Relaxed surfaces of Ni18SiSb17 (P-62m)

Miller indices refer to the conventional cell with roughly a = 6.8 Å, c = 15.3 Å. A slab's termination, or an adsorbate's site, needn't be the most stable one. Unless it was free, the lattice is the bulk crystal's, which may come from another functional.

A (11-20) slab with H added as an adsorbate (HNi54Sb51Si3), relaxed in RPBE with the first 63 atoms held:
109
Lattice="11.9414 0 0 0 15.5883 0 0 0 23.485" pbc="T T F"
Sb 0 2.546 5.972
Sb 3.943 2.528 5.998
Sb 7.999 2.528 5.998
Sb 0 7.794 5.977
Sb 3.974 7.794 5.975
Sb 7.968 7.794 5.975
Sb 0 13.043 5.972
Sb 3.943 13.06 5.998
Sb 7.999 13.06 5.998
Ni 5.971 1.317 7.087
Ni 2 3.822 7.112
Ni 5.971 3.845 7.104
Ni 9.941 3.822 7.112
Ni 1.982 6.514 7.117
Ni 5.971 6.525 7.107
Ni 9.959 6.514 7.117
Ni 1.982 9.074 7.117
Ni 5.971 9.063 7.107
Ni 9.959 9.074 7.117
Ni 5.971 11.743 7.104
Ni 2 11.767 7.112
Ni 9.941 11.767 7.112
Ni 5.971 14.271 7.087
Ni 1.852 1.253 7.205
Ni 10.089 1.253 7.205
Ni 1.852 14.335 7.205
Ni 10.089 14.335 7.205
Si 0 0 8.078
Sb 3.968 0 8.103
Sb 7.973 0 8.103
Sb 0 5.15 8.088
Sb 3.98 5.182 8.074
Sb 7.961 5.182 8.074
Sb 0 10.439 8.088
Sb 3.98 10.407 8.074
Sb 7.961 10.407 8.074
Sb 5.971 2.557 9.337
Sb 1.988 7.794 9.348
Sb 9.953 7.794 9.348
Sb 5.971 13.031 9.337
Sb 2.001 2.557 9.356
Sb 9.94 2.557 9.356
Sb 5.971 7.794 9.352
Sb 2.001 13.031 9.356
Sb 9.94 13.031 9.356
Ni 0 1.244 10.352
Ni 0 14.344 10.352
Ni 0 3.861 10.515
Ni 3.967 3.861 10.491
Ni 7.975 3.861 10.491
Ni 0 6.484 10.493
Ni 3.985 6.484 10.502
Ni 7.956 6.484 10.502
Ni 0 9.104 10.493
Ni 3.985 9.104 10.502
Ni 7.956 9.104 10.502
Ni 0 11.727 10.515
Ni 3.967 11.727 10.491
Ni 7.975 11.727 10.491
Ni 4.107 1.244 10.572
Ni 7.834 1.244 10.572
Ni 4.107 14.344 10.572
Ni 7.834 14.344 10.572
Sb 2.005 0 11.503
Si 5.971 0 11.503
Sb 9.936 0 11.503
Sb 5.971 5.17 11.547
Sb 5.971 10.419 11.547
Sb 1.992 5.195 11.566
Sb 9.95 5.195 11.566
Sb 1.992 10.393 11.566
Sb 9.95 10.393 11.566
Sb 0 2.625 12.881
Sb 3.964 2.594 12.876
Sb 7.978 2.594 12.876
Sb 0 7.794 12.898
Sb 3.982 7.794 12.889
Sb 7.96 7.794 12.889
Sb 0 12.963 12.881
Sb 3.964 12.994 12.876
Sb 7.978 12.994 12.876
Ni 5.971 1.215 13.559
Ni 5.971 14.374 13.559
Ni 1.929 1.235 13.788
Ni 10.013 1.235 13.788
Ni 1.996 3.93 13.832
Ni 5.971 3.918 13.803
Ni 9.946 3.93 13.832
Ni 5.971 6.444 13.808
Ni 1.994 6.454 13.834
Ni 9.947 6.454 13.834
Ni 1.994 9.135 13.834
Ni 5.971 9.144 13.808
Ni 9.947 9.135 13.834
Ni 1.996 11.658 13.832
Ni 5.971 11.67 13.803
Ni 9.946 11.658 13.832
Ni 1.929 14.353 13.788
Ni 10.013 14.353 13.788
Si 0 0 14.494
Sb 3.996 0 14.842
Sb 7.946 0 14.842
Sb 0 5.186 14.98
Sb 3.99 5.186 14.973
Sb 7.952 5.186 14.973
Sb 0 10.402 14.98
Sb 3.99 10.402 14.973
Sb 7.952 10.402 14.973
H 0 0 16.013

A (11-20) slab with S added as an adsorbate (Ni54SSb51Si3), relaxed in RPBE with the first 63 atoms held:
109
Lattice="11.9414 0 0 0 15.5883 0 0 0 23.485" pbc="T T F"
Sb 0 2.546 5.972
Sb 3.943 2.528 5.998
Sb 7.999 2.528 5.998
Sb 0 7.794 5.977
Sb 3.974 7.794 5.975
Sb 7.968 7.794 5.975
Sb 0 13.043 5.972
Sb 3.943 13.06 5.998
Sb 7.999 13.06 5.998
Ni 5.971 1.317 7.087
Ni 2 3.822 7.112
Ni 5.971 3.845 7.104
Ni 9.941 3.822 7.112
Ni 1.982 6.514 7.117
Ni 5.971 6.525 7.107
Ni 9.959 6.514 7.117
Ni 1.982 9.074 7.117
Ni 5.971 9.063 7.107
Ni 9.959 9.074 7.117
Ni 5.971 11.743 7.104
Ni 2 11.767 7.112
Ni 9.941 11.767 7.112
Ni 5.971 14.271 7.087
Ni 1.852 1.253 7.205
Ni 10.089 1.253 7.205
Ni 1.852 14.335 7.205
Ni 10.089 14.335 7.205
Si 0 0 8.078
Sb 3.968 0 8.103
Sb 7.973 0 8.103
Sb 0 5.15 8.088
Sb 3.98 5.182 8.074
Sb 7.961 5.182 8.074
Sb 0 10.439 8.088
Sb 3.98 10.407 8.074
Sb 7.961 10.407 8.074
Sb 5.971 2.557 9.337
Sb 1.988 7.794 9.348
Sb 9.953 7.794 9.348
Sb 5.971 13.031 9.337
Sb 2.001 2.557 9.356
Sb 9.94 2.557 9.356
Sb 5.971 7.794 9.352
Sb 2.001 13.031 9.356
Sb 9.94 13.031 9.356
Ni 0 1.244 10.352
Ni 0 14.344 10.352
Ni 0 3.861 10.515
Ni 3.967 3.861 10.491
Ni 7.975 3.861 10.491
Ni 0 6.484 10.493
Ni 3.985 6.484 10.502
Ni 7.956 6.484 10.502
Ni 0 9.104 10.493
Ni 3.985 9.104 10.502
Ni 7.956 9.104 10.502
Ni 0 11.727 10.515
Ni 3.967 11.727 10.491
Ni 7.975 11.727 10.491
Ni 4.107 1.244 10.572
Ni 7.834 1.244 10.572
Ni 4.107 14.344 10.572
Ni 7.834 14.344 10.572
Si 5.967 0.001 11.435
Sb 9.93 0 11.487
Sb 5.97 5.171 11.545
Sb 5.97 10.418 11.545
Sb 2.005 0 11.593
Sb 1.993 5.196 11.573
Sb 9.955 5.197 11.568
Sb 1.993 10.392 11.573
Sb 9.955 10.391 11.569
Sb 0.039 2.615 12.877
Sb 3.941 2.581 12.891
Sb 8.013 2.638 12.858
Sb 0.006 7.794 12.897
Sb 3.996 7.794 12.889
Sb 7.966 7.794 12.89
Sb 8.013 12.95 12.858
Sb 0.039 12.974 12.877
Sb 3.941 13.008 12.891
Ni 6.016 1.229 13.438
Ni 6.016 14.36 13.437
Ni 9.993 1.252 13.781
Ni 5.973 3.911 13.794
Ni 9.983 3.938 13.838
Ni 5.982 6.44 13.807
Ni 2.003 6.467 13.843
Ni 9.956 6.458 13.837
Ni 2.003 9.121 13.843
Ni 5.982 9.148 13.807
Ni 9.955 9.13 13.837
Ni 5.973 11.677 13.794
Ni 9.983 11.651 13.838
Ni 9.993 14.337 13.781
Ni 1.971 1.237 13.944
Ni 2.006 3.961 13.851
Ni 2.005 11.627 13.851
Ni 1.971 14.352 13.944
Si 11.833 0 14.373
Sb 7.918 0 14.817
Sb 4.196 0 14.873
Sb 0.01 5.208 15.001
Sb 4.004 5.195 14.979
Sb 7.965 5.181 14.968
Sb 0.009 10.38 15.001
Sb 4.004 10.393 14.979
Sb 7.965 10.407 14.968
S 1.282 0.001 15.947

A (11-20) slab with S added as an adsorbate (Ni54SSb51Si3), relaxed in RPBE with the first 63 atoms held:
109
Lattice="11.9414 0 0 0 15.5883 0 0 0 23.485" pbc="T T F"
Sb 0 2.546 5.972
Sb 3.943 2.528 5.998
Sb 7.999 2.528 5.998
Sb 0 7.794 5.977
Sb 3.974 7.794 5.975
Sb 7.968 7.794 5.975
Sb 0 13.043 5.972
Sb 3.943 13.06 5.998
Sb 7.999 13.06 5.998
Ni 5.971 1.317 7.087
Ni 2 3.822 7.112
Ni 5.971 3.845 7.104
Ni 9.941 3.822 7.112
Ni 1.982 6.514 7.117
Ni 5.971 6.525 7.107
Ni 9.959 6.514 7.117
Ni 1.982 9.074 7.117
Ni 5.971 9.063 7.107
Ni 9.959 9.074 7.117
Ni 5.971 11.743 7.104
Ni 2 11.767 7.112
Ni 9.941 11.767 7.112
Ni 5.971 14.271 7.087
Ni 1.852 1.253 7.205
Ni 10.089 1.253 7.205
Ni 1.852 14.335 7.205
Ni 10.089 14.335 7.205
Si 0 0 8.078
Sb 3.968 0 8.103
Sb 7.973 0 8.103
Sb 0 5.15 8.088
Sb 3.98 5.182 8.074
Sb 7.961 5.182 8.074
Sb 0 10.439 8.088
Sb 3.98 10.407 8.074
Sb 7.961 10.407 8.074
Sb 5.971 2.557 9.337
Sb 1.988 7.794 9.348
Sb 9.953 7.794 9.348
Sb 5.971 13.031 9.337
Sb 2.001 2.557 9.356
Sb 9.94 2.557 9.356
Sb 5.971 7.794 9.352
Sb 2.001 13.031 9.356
Sb 9.94 13.031 9.356
Ni 0 1.244 10.352
Ni 0 14.344 10.352
Ni 0 3.861 10.515
Ni 3.967 3.861 10.491
Ni 7.975 3.861 10.491
Ni 0 6.484 10.493
Ni 3.985 6.484 10.502
Ni 7.956 6.484 10.502
Ni 0 9.104 10.493
Ni 3.985 9.104 10.502
Ni 7.956 9.104 10.502
Ni 0 11.727 10.515
Ni 3.967 11.727 10.491
Ni 7.975 11.727 10.491
Ni 4.107 1.244 10.572
Ni 7.834 1.244 10.572
Ni 4.107 14.344 10.572
Ni 7.834 14.344 10.572
Si 5.974 0.013 11.475
Sb 5.971 5.166 11.548
Sb 5.97 10.418 11.547
Sb 2.003 15.577 11.508
Sb 9.941 0.045 11.563
Sb 1.985 5.189 11.565
Sb 9.949 5.194 11.567
Sb 1.991 10.386 11.569
Sb 9.949 10.389 11.567
Sb 11.923 2.607 12.844
Sb 3.956 2.606 12.872
Sb 8.003 2.566 12.895
Sb 3.977 7.79 12.89
Sb 7.95 7.787 12.889
Sb 11.935 7.79 12.896
Sb 11.927 12.934 12.86
Sb 3.921 12.975 12.871
Sb 7.97 12.978 12.873
Ni 5.965 1.212 13.527
Ni 5.93 14.359 13.485
Ni 1.943 1.238 13.775
Ni 1.978 3.931 13.823
Ni 5.975 3.908 13.8
Ni 9.945 3.946 13.83
Ni 5.962 6.435 13.811
Ni 1.989 6.453 13.831
Ni 9.943 6.455 13.84
Ni 1.983 9.126 13.839
Ni 5.961 9.139 13.804
Ni 9.939 9.123 13.834
Ni 1.973 11.644 13.845
Ni 9.928 11.637 13.838
Ni 5.951 11.668 13.798
Ni 1.9 14.34 13.833
Ni 10.02 14.328 13.763
Ni 9.988 1.228 13.958
Si 0.041 0.004 14.482
Sb 4.005 15.585 14.84
Sb 7.859 15.518 14.858
Sb 0.003 5.195 14.984
Sb 3.979 5.176 14.968
Sb 7.945 5.189 14.974
Sb 3.977 10.394 14.975
Sb 7.936 10.392 14.973
Sb 11.926 10.393 14.995
S 11.001 0.836 16.118
